Relaxed structures from a DFT study of Al(CH3)ClF adsorbed on Al-terminated γ-TiAl(110)

They can include metastable forms and reference structures, such as a clean host or a free molecule. Learned potentials proposed many of the starting structures, and made any amorphous part.

A slab (Al49CClFH3Ti36), relaxed in rev-vdW-DF2 with the first 48 atoms held:
91
Lattice="12.1905 0 0 -4.0635 11.2331 0 0 0 25" pbc="T T F"
Al 0 1.404 6
Al 4.064 1.404 6
Al 8.127 1.404 6
Al 0 4.212 6
Al 4.064 4.212 6
Al 8.127 4.212 6
Al 0 7.021 6
Al 4.064 7.021 6
Al 8.127 7.021 6
Al 0 9.829 6
Al 4.064 9.829 6
Al 8.127 9.829 6
Ti 2.032 0 7.404
Ti 6.095 0 7.404
Ti 10.159 0 7.404
Ti 2.032 2.808 7.404
Ti 6.095 2.808 7.404
Ti 10.159 2.808 7.404
Ti -2.032 5.617 7.404
Ti 2.032 5.617 7.404
Ti 6.095 5.617 7.404
Ti -2.032 8.425 7.404
Ti 2.032 8.425 7.404
Ti 6.095 8.425 7.404
Al 0 1.404 8.808
Al 4.064 1.404 8.808
Al 8.127 1.404 8.808
Al 0 4.212 8.808
Al 4.064 4.212 8.808
Al 8.127 4.212 8.808
Al 0 7.021 8.808
Al 4.064 7.021 8.808
Al 8.127 7.021 8.808
Al 0 9.829 8.808
Al 4.064 9.829 8.808
Al 8.127 9.829 8.808
Ti 2.032 0 10.212
Ti 6.095 0 10.212
Ti 10.159 0 10.212
Ti 2.032 2.808 10.212
Ti 6.095 2.808 10.212
Ti 10.159 2.808 10.212
Ti -2.032 5.617 10.212
Ti 2.032 5.617 10.212
Ti 6.095 5.617 10.212
Ti -2.032 8.425 10.212
Ti 2.032 8.425 10.212
Ti 6.095 8.425 10.212
Al -0.001 1.398 11.629
Al 4.067 1.399 11.632
Al 8.125 1.401 11.635
Al -0.002 4.214 11.629
Al 4.061 4.209 11.632
Al 8.13 4.216 11.633
Al 0.003 7.025 11.632
Al 4.061 7.02 11.627
Al 8.127 7.028 11.642
Al 4.055 9.838 11.644
Al 8.126 9.816 11.643
Al 0.012 9.839 11.655
Ti 2.009 2.804 13.037
Ti 6.103 2.813 13.03
Ti 10.174 2.809 13.039
Ti -2.032 5.622 13.041
Ti 2.031 5.617 13.03
Ti 6.096 5.613 13.04
Ti 2.04 8.436 13.048
Ti 6.108 11.22 13.047
Ti 6.106 0.009 13.132
Ti -1.991 8.431 13.084
Ti 6.051 8.428 13.072
Ti -2.05 11.218 13.054
Al 4.03 1.432 14.316
Al 8.164 1.424 14.342
Al 4.053 4.202 14.35
Al -0.005 1.397 14.37
Al 0 4.214 14.356
Al 8.137 4.214 14.36
Al 0.011 7 14.358
Al 4.054 6.994 14.353
Al 8.123 7.025 14.363
Al 8.118 9.814 14.387
Al -0.049 9.81 14.525
Al 4.103 9.822 14.528
Al 1.963 11.156 15.971
F 0.543 9.978 16.289
Cl 3.71 9.816 16.863
H 4.961 1.906 17.272
C 5.849 1.266 17.399
H 6.726 1.932 17.439
H 5.762 0.763 18.376

A slab (Al49CClFH3Ti36), relaxed in rev-vdW-DF2 with the first 48 atoms held:
91
Lattice="12.1905 0 0 -4.0635 11.2331 0 0 0 25" pbc="T T F"
Al 0 1.404 6
Al 4.064 1.404 6
Al 8.127 1.404 6
Al 0 4.212 6
Al 4.064 4.212 6
Al 8.127 4.212 6
Al 0 7.021 6
Al 4.064 7.021 6
Al 8.127 7.021 6
Al 0 9.829 6
Al 4.064 9.829 6
Al 8.127 9.829 6
Ti 2.032 0 7.404
Ti 6.095 0 7.404
Ti 10.159 0 7.404
Ti 2.032 2.808 7.404
Ti 6.095 2.808 7.404
Ti 10.159 2.808 7.404
Ti -2.032 5.617 7.404
Ti 2.032 5.617 7.404
Ti 6.095 5.617 7.404
Ti -2.032 8.425 7.404
Ti 2.032 8.425 7.404
Ti 6.095 8.425 7.404
Al 0 1.404 8.808
Al 4.064 1.404 8.808
Al 8.127 1.404 8.808
Al 0 4.212 8.808
Al 4.064 4.212 8.808
Al 8.127 4.212 8.808
Al 0 7.021 8.808
Al 4.064 7.021 8.808
Al 8.127 7.021 8.808
Al 0 9.829 8.808
Al 4.064 9.829 8.808
Al 8.127 9.829 8.808
Ti 2.032 0 10.212
Ti 6.095 0 10.212
Ti 10.159 0 10.212
Ti 2.032 2.808 10.212
Ti 6.095 2.808 10.212
Ti 10.159 2.808 10.212
Ti -2.032 5.617 10.212
Ti 2.032 5.617 10.212
Ti 6.095 5.617 10.212
Ti -2.032 8.425 10.212
Ti 2.032 8.425 10.212
Ti 6.095 8.425 10.212
Al -0.008 1.415 11.644
Al 4.071 1.401 11.636
Al 8.131 1.406 11.64
Al -0.011 4.202 11.649
Al 4.072 4.214 11.635
Al 8.132 4.21 11.636
Al -0.004 7.01 11.636
Al 4.065 7.017 11.634
Al 8.13 7.03 11.623
Al 0 9.829 11.634
Al 4.062 9.822 11.627
Al 8.129 9.842 11.637
Ti 10.147 0.01 13.049
Ti 6.106 2.807 13.04
Ti 6.119 5.625 13.045
Ti 10.144 5.611 13.049
Ti -2.024 8.425 13.039
Ti 2.016 8.408 13.036
Ti 6.101 8.436 13.032
Ti 2.037 0.013 13.06
Ti 2.074 2.809 13.065
Ti 10.087 2.812 13.143
Ti 2.036 5.602 13.058
Ti 2.049 11.22 13.053
Al 8.123 7.056 14.337
Al 4.049 9.788 14.339
Al 0.012 1.412 14.353
Al 4.1 1.401 14.38
Al 0.01 4.205 14.359
Al 4.104 4.217 14.379
Al -0.006 7.008 14.37
Al 4.074 7.015 14.354
Al 0.006 9.825 14.362
Al 8.13 9.844 14.365
Al 8.028 1.341 14.493
Al 8.056 4.26 14.501
Al 9.95 2.684 15.972
F 8.603 1.415 16.26
Cl 8.453 4.348 16.827
H -0.283 1.652 17.364
C 11.203 2.493 17.479
H -0.386 3.404 17.629
H 10.622 2.319 18.4

A slab (Al49CClFH3Ti36), relaxed in rev-vdW-DF2 with the first 48 atoms held:
91
Lattice="12.1905 0 0 -4.0635 11.2331 0 0 0 25" pbc="T T F"
Al 0 1.404 6
Al 4.064 1.404 6
Al 8.127 1.404 6
Al 0 4.212 6
Al 4.064 4.212 6
Al 8.127 4.212 6
Al 0 7.021 6
Al 4.064 7.021 6
Al 8.127 7.021 6
Al 0 9.829 6
Al 4.064 9.829 6
Al 8.127 9.829 6
Ti 2.032 0 7.404
Ti 6.095 0 7.404
Ti 10.159 0 7.404
Ti 2.032 2.808 7.404
Ti 6.095 2.808 7.404
Ti 10.159 2.808 7.404
Ti -2.032 5.617 7.404
Ti 2.032 5.617 7.404
Ti 6.095 5.617 7.404
Ti -2.032 8.425 7.404
Ti 2.032 8.425 7.404
Ti 6.095 8.425 7.404
Al 0 1.404 8.808
Al 4.064 1.404 8.808
Al 8.127 1.404 8.808
Al 0 4.212 8.808
Al 4.064 4.212 8.808
Al 8.127 4.212 8.808
Al 0 7.021 8.808
Al 4.064 7.021 8.808
Al 8.127 7.021 8.808
Al 0 9.829 8.808
Al 4.064 9.829 8.808
Al 8.127 9.829 8.808
Ti 2.032 0 10.212
Ti 6.095 0 10.212
Ti 10.159 0 10.212
Ti 2.032 2.808 10.212
Ti 6.095 2.808 10.212
Ti 10.159 2.808 10.212
Ti -2.032 5.617 10.212
Ti 2.032 5.617 10.212
Ti 6.095 5.617 10.212
Ti -2.032 8.425 10.212
Ti 2.032 8.425 10.212
Ti 6.095 8.425 10.212
Al 0.004 1.406 11.64
Al 4.055 1.415 11.644
Al 8.134 1.401 11.636
Al 0.005 4.21 11.636
Al 4.053 4.202 11.649
Al 8.136 4.214 11.635
Al 0.003 7.03 11.623
Al 4.06 7.01 11.636
Al 8.128 7.017 11.634
Al 0.002 9.842 11.637
Al 4.063 9.829 11.634
Al 8.125 9.822 11.627
Ti 2.02 0.01 13.049
Ti 10.17 2.807 13.04
Ti -2.008 5.625 13.045
Ti 2.017 5.611 13.049
Ti -2.026 8.436 13.032
Ti 2.039 8.425 13.039
Ti 6.08 8.408 13.036
Ti 6.1 0.013 13.06
Ti 1.96 2.812 13.142
Ti 6.137 2.809 13.065
Ti 6.1 5.602 13.058
Ti 6.113 11.22 13.053
Al -0.004 7.056 14.337
Al 8.112 9.788 14.339
Al 4.076 1.412 14.353
Al 8.163 1.401 14.38
Al 4.073 4.205 14.359
Al 8.168 4.217 14.379
Al 4.058 7.008 14.37
Al 8.138 7.015 14.354
Al 0.003 9.844 14.365
Al 4.07 9.825 14.362
Al -0.098 1.341 14.494
Al -0.071 4.26 14.501
Al 1.823 2.686 15.972
F 0.478 1.416 16.261
Cl 0.325 4.349 16.827
H 3.775 1.651 17.367
C 3.078 2.498 17.479
H 3.686 3.405 17.623
H 2.497 2.332 18.401

A slab (Al49CClFH3Ti36), relaxed in rev-vdW-DF2 with the first 48 atoms held:
91
Lattice="12.1905 0 0 -4.0635 11.2331 0 0 0 25" pbc="T T F"
Al 0 1.404 6
Al 4.064 1.404 6
Al 8.127 1.404 6
Al 0 4.212 6
Al 4.064 4.212 6
Al 8.127 4.212 6
Al 0 7.021 6
Al 4.064 7.021 6
Al 8.127 7.021 6
Al 0 9.829 6
Al 4.064 9.829 6
Al 8.127 9.829 6
Ti 2.032 0 7.404
Ti 6.095 0 7.404
Ti 10.159 0 7.404
Ti 2.032 2.808 7.404
Ti 6.095 2.808 7.404
Ti 10.159 2.808 7.404
Ti -2.032 5.617 7.404
Ti 2.032 5.617 7.404
Ti 6.095 5.617 7.404
Ti -2.032 8.425 7.404
Ti 2.032 8.425 7.404
Ti 6.095 8.425 7.404
Al 0 1.404 8.808
Al 4.064 1.404 8.808
Al 8.127 1.404 8.808
Al 0 4.212 8.808
Al 4.064 4.212 8.808
Al 8.127 4.212 8.808
Al 0 7.021 8.808
Al 4.064 7.021 8.808
Al 8.127 7.021 8.808
Al 0 9.829 8.808
Al 4.064 9.829 8.808
Al 8.127 9.829 8.808
Ti 2.032 0 10.212
Ti 6.095 0 10.212
Ti 10.159 0 10.212
Ti 2.032 2.808 10.212
Ti 6.095 2.808 10.212
Ti 10.159 2.808 10.212
Ti -2.032 5.617 10.212
Ti 2.032 5.617 10.212
Ti 6.095 5.617 10.212
Ti -2.032 8.425 10.212
Ti 2.032 8.425 10.212
Ti 6.095 8.425 10.212
Al 0.006 1.403 11.64
Al 4.061 1.407 11.637
Al 8.12 1.4 11.641
Al -0.001 4.204 11.636
Al 4.066 4.219 11.628
Al 8.126 4.208 11.635
Al -0.002 7.014 11.629
Al 4.063 7.028 11.639
Al 8.129 7.025 11.634
Al -0.005 9.829 11.64
Al 4.056 9.827 11.644
Al 8.136 9.834 11.637
Ti 2.03 5.609 13.035
Ti 6.11 5.627 13.039
Ti 10.148 5.611 13.037
Ti -2.031 8.425 13.033
Ti 2.07 0.014 13.094
Ti 2.034 2.805 13.052
Ti 6.085 2.81 13.057
Ti 10.157 2.795 13.057
Ti 2 8.422 13.068
Ti 6.111 8.438 13.063
Ti 2.007 11.23 13.062
Ti 6.091 11.23 13.063
Al 4.074 4.247 14.334
Al -0.005 6.984 14.347
Al -0.018 1.4 14.383
Al 8.109 1.398 14.379
Al -0.006 4.201 14.368
Al 8.124 4.208 14.364
Al 4.062 7.028 14.356
Al 8.137 7.027 14.371
Al 4.045 9.828 14.378
Al 8.14 9.842 14.375
Al 4.135 1.464 14.493
Al 0.051 9.767 14.489
Al 2.351 0.156 15.844
F -0.597 9.951 16.248
H 4.752 1.805 16.649
C 3.687 1.521 16.746
H 3.129 2.433 17.005
Cl 0.747 0.108 17.317
H 3.703 0.855 17.63

A slab (Al49CClFH3Ti36), relaxed in rev-vdW-DF2 with the first 48 atoms held:
91
Lattice="12.1905 0 0 -4.0635 11.2331 0 0 0 25" pbc="T T F"
Al 0 1.404 6
Al 4.064 1.404 6
Al 8.127 1.404 6
Al 0 4.212 6
Al 4.064 4.212 6
Al 8.127 4.212 6
Al 0 7.021 6
Al 4.064 7.021 6
Al 8.127 7.021 6
Al 0 9.829 6
Al 4.064 9.829 6
Al 8.127 9.829 6
Ti 2.032 0 7.404
Ti 6.095 0 7.404
Ti 10.159 0 7.404
Ti 2.032 2.808 7.404
Ti 6.095 2.808 7.404
Ti 10.159 2.808 7.404
Ti -2.032 5.617 7.404
Ti 2.032 5.617 7.404
Ti 6.095 5.617 7.404
Ti -2.032 8.425 7.404
Ti 2.032 8.425 7.404
Ti 6.095 8.425 7.404
Al 0 1.404 8.808
Al 4.064 1.404 8.808
Al 8.127 1.404 8.808
Al 0 4.212 8.808
Al 4.064 4.212 8.808
Al 8.127 4.212 8.808
Al 0 7.021 8.808
Al 4.064 7.021 8.808
Al 8.127 7.021 8.808
Al 0 9.829 8.808
Al 4.064 9.829 8.808
Al 8.127 9.829 8.808
Ti 2.032 0 10.212
Ti 6.095 0 10.212
Ti 10.159 0 10.212
Ti 2.032 2.808 10.212
Ti 6.095 2.808 10.212
Ti 10.159 2.808 10.212
Ti -2.032 5.617 10.212
Ti 2.032 5.617 10.212
Ti 6.095 5.617 10.212
Ti -2.032 8.425 10.212
Ti 2.032 8.425 10.212
Ti 6.095 8.425 10.212
Al -0.011 1.405 11.627
Al 4.065 1.395 11.637
Al 8.133 1.406 11.639
Al 0 4.218 11.628
Al 4.062 4.204 11.631
Al 8.132 4.217 11.645
Al 0.01 7.039 11.648
Al 4.056 7.024 11.625
Al 8.131 7.005 11.644
Al 0.002 9.835 11.631
Al 4.069 9.828 11.646
Al 8.119 9.816 11.631
Ti 2.021 2.801 13.024
Ti 10.17 2.824 13.04
Ti 2.027 5.627 13.011
Ti 6.097 8.403 13.045
Ti -2.093 11.23 13.035
Ti 6.095 2.787 13.057
Ti -1.972 5.63 13.094
Ti 6.069 5.602 13.051
Ti -2.043 8.408 13.062
Ti 2.036 8.478 13.106
Ti 2.085 11.22 13.09
Ti 6.094 11.227 13.053
Al 4.031 1.397 14.342
Al 4.049 6.996 14.33
Al -0.12 9.88 14.302
Al -0.009 1.406 14.362
Al 8.164 1.417 14.372
Al 0.019 4.202 14.36
Al 4.038 4.2 14.361
Al 8.135 4.217 14.361
Al 8.123 7 14.374
Al 8.103 9.811 14.38
Al 0.056 7.037 14.534
Al 4.195 9.807 14.517
Al 1.873 9.163 15.974
F 3.649 9.499 16.325
Cl 1.028 7.148 16.812
H 5.384 0.198 17.091
H -0.1 10.363 17.26
C 1.001 10.39 17.259
H 1.328 10.086 18.27
